Relaxed crystal structures

Hf2Te (C2/m), relaxed in r2SCAN:
{"group": "C2/m", "cell": {"a": 15.245, "b": 3.751, "c": 10.094, "beta": 90.5}, "sites": [["Hf", "4i", 0.0882, 0, 0.4239], ["Hf", "4i", 0.2209, 0, 0.1267], ["Hf", "4i", 0.2502, 0, 0.6164], ["Hf", "4i", 0.4106, 0, 0.3425], ["Te", "4i", 0.1339, 0, 0.8699], ["Te", "4i", 0.4169, 0, 0.8007]]}

Hf2Te (C2/m), relaxed in PBEsol:
{"group": "C2/m", "cell": {"a": 15.058, "b": 3.689, "c": 10.005, "beta": 90.42}, "sites": [["Hf", "4i", 0.0879, 0, 0.423], ["Hf", "4i", 0.2206, 0, 0.1278], ["Hf", "4i", 0.251, 0, 0.6183], ["Hf", "4i", 0.4103, 0, 0.3418], ["Te", "4i", 0.1319, 0, 0.872], ["Te", "4i", 0.4191, 0, 0.8039]]}

Hf2Al (I4/mcm), relaxed in r2SCAN:
{"group": "I4/mcm", "cell": {"a": 6.815, "c": 5.232}, "sites": [["Hf", "8h", 0.1513, 0.6513, 0], ["Al", "4a", 0, 0, 0.25]]}

Hf2Au (I4/mmm), relaxed in r2SCAN:
{"group": "I4/mmm", "cell": {"a": 3.228, "c": 11.683}, "sites": [["Hf", "4e", 0, 0, 0.338], ["Au", "2a", 0, 0, 0]]}

Hf2Pt (I4/mmm), relaxed in r2SCAN:
{"group": "I4/mmm", "cell": {"a": 3.303, "c": 10.575}, "sites": [["Hf", "4e", 0, 0, 0.3428], ["Pt", "2a", 0, 0, 0]]}

Hf2O (Pnnm), relaxed in r2SCAN:
{"group": "Pnnm", "cell": {"a": 5.073, "b": 5.708, "c": 3.159}, "sites": [["Hf", "4g", 0.2363, 0.3406, 0], ["O", "2a", 0, 0, 0]]}

Hf2O (P-31m), relaxed in r2SCAN:
{"group": "P-31m", "cell": {"a": 5.565, "c": 5.12}, "sites": [["Hf", "6k", 0.334, 0, 0.2433], ["O", "1a", 0, 0, 0], ["O", "2d", "1/3", "2/3", 0.5]]}

Hf2Sn (Pnma), relaxed in r2SCAN:
{"group": "Pnma", "cell": {"a": 5.895, "b": 4.789, "c": 9.137}, "sites": [["Hf", "4c", 0.1165, 0.25, 0.1987], ["Hf", "4c", 0.1483, 0.25, 0.5357], ["Sn", "4c", 0.1661, 0.25, 0.8675]]}

Hf2Sn (P63/mmc), relaxed in r2SCAN:
{"group": "P6_3/mmc", "cell": {"a": 4.996, "c": 5.919}, "sites": [["Hf", "2a", 0, 0, 0], ["Hf", "2d", "1/3", "2/3", 0.75], ["Sn", "2c", "1/3", "2/3", 0.25]]}
